Relaxed structures from a DFT study of these cases:
- an O vacancy with added 2 F near the interface of amorphous HfO2 on amorphous InGa3Zn2O8
- an O vacancy near the interface of amorphous HfO2 on amorphous InGa3Zn2O8

They can include metastable forms and reference structures, such as a clean host or a free molecule. Learned potentials proposed many of the starting structures, and made any amorphous part.

A periodic cell (F2Ga30Hf40In10O159Zn20), relaxed in HSE06:
261
Lattice="11 0 0 0 11 0 0 0 25.96" pbc="T T T"
Ga 0.895 4.823 0.182
O 0.644 1.31 0.372
Ga 1.821 9.325 0.559
O 4.526 5.734 0.746
O 4.297 10.98 0.654
O 0.591 7.986 0.791
O 10.283 5.817 0.942
O 3.475 8.453 0.905
Zn 4.758 1.883 0.994
In 9.732 2.439 1.086
O 7.704 9.949 1.316
Zn 7.282 0.846 1.7
O 1.838 5.479 1.679
O 7.193 5.854 1.707
Zn 7.085 7.956 1.792
In 9.769 9.816 1.842
O 1.012 10.334 1.934
Ga 1.387 1.28 2.124
O 6.212 2.622 2.144
Zn 5.7 4.582 2.094
Ga 4.495 9.776 2.093
O 3.141 2.014 2.184
Ga 0.512 6.747 2.262
O 9.044 7.779 2.347
O 0.573 3.011 2.382
In 3.462 6.764 2.448
O 9.332 0.866 2.465
Ga 8.896 5.606 2.544
O 8.892 3.719 2.553
Zn 2.624 3.829 2.712
O 5.21 8.083 2.866
O 5.756 0.059 2.975
O 1.709 7.847 3.136
O 4.213 4.924 3.385
O 10.589 5.778 3.548
O 3.324 10.17 3.464
Zn 7.535 2.877 3.633
Zn 4.029 1.011 3.716
Ga 1.496 9.656 3.719
Ga 0.145 4.051 3.874
O 10.247 9.659 3.987
O 1.145 0.756 4.059
O 8.174 6.065 4.299
In 10.055 0.804 4.497
In 9.014 7.976 4.495
Ga 6.723 10.676 4.467
O 1.875 4.252 4.566
Ga 5.408 7.918 4.719
O 7.067 8.913 4.682
O 7.987 1.006 4.926
O 3.43 6.915 4.891
O 10.22 2.969 5.034
O 6.57 3.602 5.089
Ga 3.417 5.077 5.164
O 3.66 1.978 5.28
Ga 7.177 5.229 5.551
O 1.557 9.313 5.566
O 5.871 6.485 5.719
O 5.827 0.273 5.953
In 1.852 1.318 5.995
Ga 2.705 8.046 6.119
Zn 5.019 2.962 6.178
O 4.513 8.734 6.324
O 10.753 0.364 6.543
O 9.664 7.942 6.464
Zn 10.961 9.358 6.667
Ga 7.401 1.163 6.75
Ga 10.379 3.436 6.801
O 4.032 4.586 6.843
Ga 4.662 10.435 7.072
O 0.987 2.679 7.308
O 7.873 5.239 7.28
O 10.458 5.184 7.284
O 2.944 0.049 7.363
Zn 5.565 7.244 7.421
O 6.271 2.367 7.568
O 9.029 2.367 7.582
Ga 9.041 6.662 7.628
O 1.946 7.491 7.693
O 8.245 10.817 7.771
Ga 9.867 0.671 8.197
O 7.309 7.707 8.236
Zn 0.831 5.943 8.27
O 5.694 10.477 8.571
In 7.612 3.665 8.69
O 0.302 9.899 8.661
Ga 4.14 4.716 8.809
Ga 7.341 9.49 8.819
O 4.448 6.716 8.91
Ga 2.114 10.41 8.885
Zn 1.722 2.695 9.008
O 3.708 2.905 9.096
Zn 5.409 1.566 9.167
O 10.092 6.947 9.229
Ga 2.738 7.452 9.431
O 5.947 4.715 9.542
O 2.252 5.544 9.58
O 3.359 9.235 9.558
O 1.904 0.829 9.993
O 9.867 1.08 10.037
Ga 10.609 8.756 9.999
O 7.089 2.134 10.108
O 8.839 9.442 10.099
In 6.261 6.713 10.179
O 8.712 4.258 10.467
O 6.294 8.915 10.459
O 1.223 7.915 10.584
O 1.083 3.229 10.734
Ga 9.433 5.94 10.719
Ga 4.734 9.951 10.674
O 4.732 0.762 10.764
Ga 8.261 1.047 10.99
Zn 0.439 0.498 11.152
In 3.28 2.123 11.194
O 8.075 7.011 11.179
Ga 1.833 4.89 11.41
O 3.595 4.181 11.462
Zn 7.155 3.516 11.636
Ga 7.816 8.96 11.629
O 10.819 5.311 11.739
O 10.976 9.658 11.844
O 5.154 6.662 11.925
In 10.29 3.155 12.005
O 7.538 10.846 12.158
O 4.324 9.438 12.377
O 8.432 2.21 12.485
Ga 4.759 5.035 12.545
Ga 1.042 8.115 12.499
O 2.009 6.444 12.749
O 0.116 1.356 12.874
O 2.862 1.246 13.027
O 5.98 3.792 13.083
O 1.519 3.99 13.167
Zn 5.553 8.151 13.153
O 7.43 8.493 13.326
O 10.555 7.451 13.486
Zn 10.362 10.49 13.47
Zn 3.303 10.405 13.596
Hf 0.19 5.525 13.844
F 8.668 5.539 13.808
O 2.056 8.687 14.05
Hf 7.317 0.807 14.089
Hf 1.596 2.294 14.121
O 10.284 3.725 14.168
O 4.148 5.277 14.292
Zn 8.77 7.574 14.283
Hf 3.106 6.969 14.63
O 8.853 10.765 14.67
O 5.597 1.808 14.919
O 4.881 7.905 14.955
Hf 5.14 3.755 15.2
O 0.28 10.521 15.154
O 8.375 2.139 15.339
O 1.559 5.784 15.295
O 6.199 10.441 15.27
O 3.078 2.973 15.491
Hf 8.702 4.135 15.486
O 3.103 10.709 15.491
O 6.845 4.883 15.634
F 10.072 5.835 15.763
O 0.704 1.887 15.896
Hf 9.946 0.852 16.082
O 8.059 7.811 16.081
Hf 1.528 9.41 16.165
Hf 4.748 0.499 16.334
Hf 6.225 8.661 16.366
O 2.689 7.606 16.595
O 0.008 8.006 16.796
O 0.208 4.064 17.09
Hf 1.94 2.949 17.24
O 5.233 3.867 17.203
Hf 0.87 6.169 17.178
O 8.529 4.309 17.472
O 4.817 9.697 17.536
O 9.973 10.373 17.512
O 5.505 7.117 17.575
O 6.094 1.104 17.73
Hf 6.788 5.481 17.796
Hf 9.136 8.409 17.755
O 3.552 1.665 17.855
O 9.591 1.833 17.858
O 2.141 9.983 17.943
O 7.399 9.513 17.987
O 2.334 4.849 18.069
Hf 3.694 8.042 18.416
O 1.098 1.681 18.67
O 8.219 6.753 18.652
Hf 10.106 3.638 18.768
Hf 5.299 2.706 18.878
O 10.794 5.735 18.895
O 1.709 7.444 19.008
Hf 10.202 0.437 19.225
Hf 6.594 10.926 19.335
Hf 2.714 0.399 19.356
O 6.136 4.628 19.469
O 10.135 8.337 19.561
O 3.903 6.434 19.711
O 7.002 2.017 19.87
O 4.698 0.876 20.021
Hf 1.841 5.571 19.975
O 3.473 9.37 20.036
O 8.843 4.46 20.114
O 8.501 10.753 20.142
O 0.828 10.678 20.203
O 0.774 3.864 20.275
Hf 9.461 6.406 20.395
O 9.903 2.066 20.456
O 4.179 3.384 20.451
Hf 0.917 8.682 20.533
O 6.249 9.723 20.996
O 2.399 1.534 21.154
Hf 4.787 5.264 21.182
Hf 7.696 3.239 21.294
O 0.431 6.712 21.289
O 8.121 7.625 21.336
Hf 0.602 2.284 21.509
O 2.71 5.543 21.782
Hf 8.209 9.563 21.84
Hf 4.442 8.993 21.86
Hf 4.241 1.957 22.024
O 6.665 4.854 21.995
O 5.356 7.132 22.029
O 10.346 9.398 21.969
O 2.336 8.384 22.086
O 9.14 5.567 22.383
O 6.257 2.118 22.509
O 4.259 10.908 22.527
O 4.276 3.925 22.912
Hf 7.278 6.617 22.93
O 8.718 2.773 22.973
O 0.49 3.444 23.121
Hf 1.68 6.737 23.083
O 0.465 0.907 23.228
O 7.295 8.646 23.512
O 8.747 10.704 23.511
Hf 10.739 10.122 23.773
Hf 9.667 4.36 23.889
O 3.19 1.665 24.024
O 0.391 8.17 23.982
O 4.305 8.878 24.015
Hf 7.113 2.175 24.406
O 3.146 6.333 24.413
O 0.351 5.757 24.504
O 5.834 5.928 24.485
Hf 3.947 10.815 24.555
O 6.101 0.266 24.677
Hf 1.288 2.159 24.659
O 8.569 6.445 24.666
Hf 4.17 4.458 24.78
O 1.932 10.255 24.956
O 8.058 3.875 25.093
Hf 7.538 9.931 25.148
O 5.433 2.975 25.406
Hf 10.232 7.322 25.391
Hf 4.675 7.425 25.368
O 10.703 3.473 25.533
O 2.357 3.796 25.466
O 9.646 9.367 25.533
Zn 7.253 5.452 25.812
O 8.222 1.25 25.887
O 6.334 8.353 25.957

A periodic cell (F2Ga30Hf40In10O159Zn20, charge +1, net moment 1 μB), relaxed in HSE06:
261
Lattice="11 0 0 0 11 0 0 0 25.96" pbc="T T T"
O 6.34 8.349 -0.002
Ga 0.886 4.824 0.194
O 0.642 1.31 0.371
Ga 1.819 9.32 0.568
O 4.525 5.726 0.733
O 4.293 10.979 0.653
O 0.607 7.966 0.781
O 10.277 5.812 0.941
O 3.476 8.454 0.908
Zn 4.754 1.883 1.001
In 9.728 2.441 1.093
O 7.698 9.952 1.319
Zn 7.278 0.849 1.709
O 1.836 5.48 1.685
O 7.191 5.858 1.704
Zn 7.085 7.958 1.802
In 9.762 9.822 1.853
O 1.001 10.331 1.932
Ga 1.382 1.28 2.128
O 6.211 2.622 2.141
Zn 5.705 4.582 2.103
Ga 4.493 9.778 2.099
O 3.135 2.014 2.183
Ga 0.509 6.748 2.268
O 9.051 7.782 2.342
O 0.567 3.013 2.377
O 9.325 0.869 2.468
Ga 8.891 5.603 2.549
In 3.456 6.766 2.457
O 8.882 3.719 2.55
Zn 2.627 3.829 2.714
O 5.207 8.082 2.866
O 5.751 0.06 2.977
O 1.702 7.853 3.137
O 4.215 4.928 3.382
O 10.584 5.776 3.548
O 3.317 10.173 3.462
Zn 7.534 2.871 3.638
Zn 4.022 1.011 3.719
Ga 1.488 9.66 3.723
Ga 0.148 4.051 3.875
O 10.244 9.663 3.993
O 1.141 0.758 4.058
O 8.168 6.069 4.298
In 10.051 0.809 4.501
In 9.013 7.977 4.496
Ga 6.72 10.677 4.469
O 1.877 4.251 4.564
Ga 5.409 7.919 4.719
O 7.066 8.914 4.677
O 7.982 1.01 4.926
O 3.424 6.915 4.888
O 10.216 2.972 5.031
O 6.566 3.603 5.087
Ga 3.418 5.078 5.166
O 3.656 1.979 5.28
Ga 7.172 5.23 5.55
O 1.555 9.317 5.569
O 5.865 6.484 5.719
O 5.827 0.272 5.958
In 1.849 1.321 5.997
Ga 2.701 8.046 6.117
Zn 5.017 2.96 6.173
O 4.511 8.732 6.323
O 10.751 0.368 6.544
O 9.661 7.945 6.465
Ga 7.4 1.165 6.75
Zn 10.957 9.362 6.664
Ga 10.375 3.438 6.798
O 4.034 4.586 6.844
Ga 4.659 10.433 7.07
O 0.983 2.685 7.307
O 7.864 5.24 7.283
O 10.45 5.186 7.284
O 2.944 0.053 7.365
Zn 5.562 7.246 7.42
O 6.268 2.369 7.567
O 9.026 2.369 7.581
Ga 9.037 6.662 7.624
O 1.945 7.491 7.694
O 8.241 10.821 7.778
Ga 9.866 0.674 8.197
O 7.306 7.705 8.237
Zn 0.829 5.944 8.261
O 5.687 10.47 8.575
In 7.613 3.666 8.686
O 0.298 9.907 8.662
Ga 4.146 4.717 8.803
Ga 7.341 9.487 8.816
O 4.447 6.708 8.91
Ga 2.111 10.415 8.884
Zn 1.707 2.711 9.009
O 3.7 2.913 9.098
Zn 5.411 1.557 9.156
O 10.087 6.949 9.227
Ga 2.733 7.453 9.431
O 5.951 4.706 9.566
O 2.241 5.552 9.587
O 3.351 9.235 9.562
O 1.901 0.841 9.988
O 9.862 1.088 10.038
Ga 10.608 8.756 9.99
O 7.088 2.132 10.101
O 8.841 9.439 10.102
In 6.254 6.713 10.18
O 8.723 4.25 10.481
O 6.293 8.909 10.459
O 1.213 7.921 10.591
O 1.057 3.243 10.737
Ga 9.43 5.946 10.713
Ga 4.737 9.952 10.662
O 4.743 0.764 10.762
Ga 8.254 1.04 10.982
Zn 0.437 0.509 11.146
In 3.289 2.126 11.169
O 8.067 7.005 11.186
Ga 1.817 4.896 11.406
O 3.577 4.181 11.476
Zn 7.117 3.504 11.615
Ga 7.814 8.95 11.626
O 10.813 5.336 11.75
O 5.14 6.664 11.928
O 10.984 9.676 11.858
In 10.247 3.175 11.97
O 7.535 10.837 12.147
O 4.329 9.446 12.373
O 8.398 2.203 12.489
Ga 4.747 5.037 12.545
Ga 1.037 8.135 12.5
O 2.004 6.463 12.761
O 0.086 1.382 12.862
O 2.833 1.248 12.991
O 5.978 3.803 13.092
Zn 5.548 8.153 13.145
O 1.51 4.013 13.184
O 7.422 8.501 13.329
O 10.562 7.475 13.515
Zn 10.367 10.508 13.473
Zn 3.313 10.433 13.57
F 8.646 5.599 13.834
Hf 0.175 5.54 13.851
Hf 7.319 0.802 14.059
Hf 1.566 2.297 14.075
O 10.238 3.752 14.146
O 2.059 8.713 14.058
O 4.119 5.26 14.294
Zn 8.78 7.627 14.294
Hf 3.089 6.96 14.609
O 8.856 10.768 14.663
O 5.612 1.793 14.901
O 4.866 7.889 14.949
Hf 5.117 3.734 15.187
O 0.293 10.595 15.169
O 8.357 2.145 15.332
O 1.539 5.822 15.315
O 6.214 10.419 15.26
Hf 8.641 4.152 15.434
O 3.094 2.909 15.455
O 3.104 10.763 15.473
O 6.799 4.894 15.649
F 10.098 5.791 15.804
O 0.661 1.968 15.88
Hf 9.915 0.877 16.077
O 8.054 7.806 16.094
Hf 1.569 9.467 16.122
Hf 4.792 0.48 16.324
Hf 6.203 8.636 16.345
O 2.658 7.61 16.598
O 10.973 8.086 16.763
Hf 2.002 2.802 17.194
O 5.192 3.833 17.196
O 0.437 4.127 17.215
Hf 0.861 6.336 17.171
O 8.601 4.326 17.419
O 4.785 9.661 17.472
O 9.895 10.41 17.51
O 5.495 7.096 17.584
O 6.119 1.081 17.738
Hf 6.796 5.483 17.791
Hf 9.086 8.442 17.769
O 3.594 1.616 17.863
O 9.65 1.889 17.852
O 2.167 9.96 17.937
O 2.264 4.79 18.038
O 7.353 9.497 18.012
Hf 3.685 8.043 18.406
O 1.137 1.589 18.621
O 8.199 6.753 18.656
Hf 10.118 3.655 18.818
Hf 5.321 2.693 18.881
O 10.786 5.759 18.885
O 1.685 7.455 18.996
Hf 10.233 0.451 19.211
Hf 2.747 0.357 19.372
O 6.14 4.619 19.448
Hf 6.624 10.94 19.372
O 3.822 6.329 19.639
O 10.114 8.34 19.558
O 7.029 2.025 19.874
O 4.724 0.866 20.031
Hf 1.79 5.591 20.011
O 3.535 9.349 20.023
O 8.829 4.46 20.098
O 0.84 10.663 20.205
O 8.533 10.758 20.153
O 0.783 3.847 20.257
O 9.938 2.074 20.439
O 4.19 3.366 20.445
Hf 9.431 6.414 20.391
Hf 0.869 8.685 20.568
O 6.271 9.745 21.03
O 2.404 1.531 21.139
Hf 4.756 5.247 21.176
Hf 7.68 3.253 21.32
O 0.408 6.7 21.296
O 8.118 7.634 21.341
Hf 0.613 2.273 21.536
O 2.687 5.546 21.788
Hf 4.455 9 21.873
Hf 8.219 9.57 21.86
Hf 4.24 1.957 22.037
O 6.636 4.858 21.984
O 5.337 7.129 21.98
O 10.36 9.393 21.983
O 2.33 8.381 22.069
O 9.106 5.544 22.362
O 6.255 2.126 22.509
O 4.249 10.913 22.531
O 4.261 3.932 22.907
Hf 7.265 6.616 22.927
O 8.719 2.773 22.975
O 0.492 3.454 23.12
Hf 1.679 6.745 23.109
O 0.47 0.909 23.229
O 7.294 8.643 23.516
O 8.761 10.7 23.523
Hf 10.754 10.123 23.8
Hf 9.656 4.371 23.898
O 3.184 1.667 24.026
O 0.389 8.169 23.989
O 4.304 8.876 24.015
Hf 7.109 2.172 24.418
O 3.145 6.34 24.414
O 0.342 5.757 24.504
O 5.83 5.938 24.47
O 8.574 6.428 24.648
Hf 3.939 10.815 24.563
O 6.097 0.262 24.673
Hf 1.285 2.17 24.669
Hf 4.167 4.461 24.789
O 1.92 10.247 24.956
O 8.047 3.876 25.093
Hf 7.537 9.934 25.159
O 5.426 2.973 25.401
Hf 10.225 7.32 25.403
Hf 4.676 7.428 25.382
O 10.695 3.473 25.531
O 2.351 3.805 25.467
O 9.65 9.366 25.543
Zn 7.247 5.458 25.811
O 8.217 1.246 25.886
